Relaxed point defects in La4HfN5 (I4)

Each is one defect in a periodic cell, named by the atoms that it adds and removes. Nearby atoms may have rearranged, and its site needn't be the most stable one. Unless it was free, the lattice is the bulk crystal's, which may come from another functional.

One interstitial H atom (HHfLa4N5), relaxed in r2SCAN with the lattice free:
11
Lattice="0 0 5.438 4.0609 -4.0387 -8.157 4.0218 3.9995 8.157" pbc="T T T"
La 4.939 -1.645 -2.724
N 4.863 -1.928 -0.214
La 2.452 -0.875 0.014
N 0.005 -0.005 0.424
H 4.046 -0.025 1.392
Hf 0.005 -0.005 2.475
N 2.023 -0.76 2.978
N 6.069 0.71 2.978
N 3.23 1.878 5.224
La 5.64 0.825 5.452
La 3.153 1.595 8.152

One Hf vacancy (Hf4La20N25), relaxed in r2SCAN:
49
Lattice="0 8.0479 -5.2934 8.0479 0 -5.2934 -4.0239 -4.0239 -7.9401" pbc="T T T"
N 3.224 1.355 -15.713
La 3.199 1.615 -13.319
N 0.761 2.171 -13.261
La -1.631 3.211 -13.263
La 1.631 4.886 -13.285
N 2.156 -0.706 -13.11
N 4.016 4.018 -12.733
La -0.859 -2.343 -10.657
La 0.937 2.374 -10.673
Hf 4.079 4.053 -10.738
La 2.433 -0.942 -10.617
La 5.723 0.879 -10.638
La -2.385 0.952 -10.596
N 6.25 3.431 -10.586
La -0.866 5.682 -10.603
La 7.227 5.707 -10.601
N 4.884 -1.331 -10.508
N -1.269 3.212 -10.493
N 1.909 4.806 -10.488
N 4.8 6.266 -10.494
N 1.367 -3.151 -10.444
N 3.447 1.96 -10.39
N 0.037 0.019 -10.167
Hf 0.002 0.016 -8.147
La -3.179 -1.644 -7.973
La 4.883 -1.641 -8.031
N -2.133 0.722 -7.987
La -1.596 3.216 -8.009
La 6.393 3.173 -8.02
La 1.64 4.872 -7.984
N 2.168 -0.747 -7.9
La 3.196 1.595 -7.949
N -0.756 5.759 -7.87
La 4.918 6.47 -7.946
N 2.271 7.262 -7.865
N -0.736 -2.143 -7.84
N 5.834 0.65 -7.803
N 0.729 2.124 -7.802
N 4.001 4.048 -7.525
Hf 4.029 4.036 -5.507
La 2.381 -0.846 -5.291
La 5.702 0.826 -5.329
N 3.315 1.904 -5.306
La 0.852 2.392 -5.297
N 1.911 4.769 -5.21
N 0.069 0.015 -4.829
Hf -0.001 0.037 -2.597
N 0.669 2.185 -2.563
N 0.041 0.017 -0.444

One N vacancy (Hf5La20N24), relaxed in r2SCAN:
49
Lattice="0 8.0479 -5.2934 8.0479 0 -5.2934 -4.0239 -4.0239 -7.9401" pbc="T T T"
N 4.019 4.009 -18.125
Hf 3.97 3.857 -16.095
N 3.304 1.864 -15.908
La 1.642 4.893 -13.269
N 2.151 -0.722 -13.209
La 3.16 1.613 -13.22
N 0.721 2.151 -13.236
La -1.614 3.171 -13.22
N 4.014 4.016 -12.847
Hf 4.006 4.024 -10.811
N 1.923 -3.295 -10.581
La -0.84 -2.435 -10.593
La 2.35 -0.791 -10.596
La -2.388 0.826 -10.586
La 5.669 0.938 -10.594
N 3.286 1.865 -10.594
La 0.845 2.431 -10.582
N -1.909 3.329 -10.575
N 6.129 3.291 -10.572
N 1.812 4.769 -10.586
La 7.196 5.594 -10.589
La -0.759 5.658 -10.602
N 4.737 6.159 -10.617
N 0.042 -0.017 -10.206
Hf 0.014 0.012 -8.151
La -3.143 -1.598 -8.018
La -1.625 3.191 -7.977
N -0.727 5.915 -7.957
N -0.73 -2.143 -7.904
N 2.141 -0.707 -7.945
N -2.158 0.716 -7.949
N 5.923 0.736 -7.938
La 3.171 1.609 -7.933
N 0.716 2.151 -7.931
La 6.439 3.176 -7.924
La 1.601 4.871 -7.926
La 4.83 6.424 -7.937
N 2.159 7.32 -7.932
La 4.909 -1.568 -7.843
N 4.027 4.026 -7.558
Hf 4.02 4.029 -5.512
La 2.426 -0.834 -5.283
La 5.648 0.861 -5.266
N 3.298 1.884 -5.279
La 0.874 2.423 -5.292
N 1.879 4.746 -5.286
N -0.006 -0.006 -4.914
Hf 0.003 -0.004 -2.863
N 0.74 2.153 -2.589
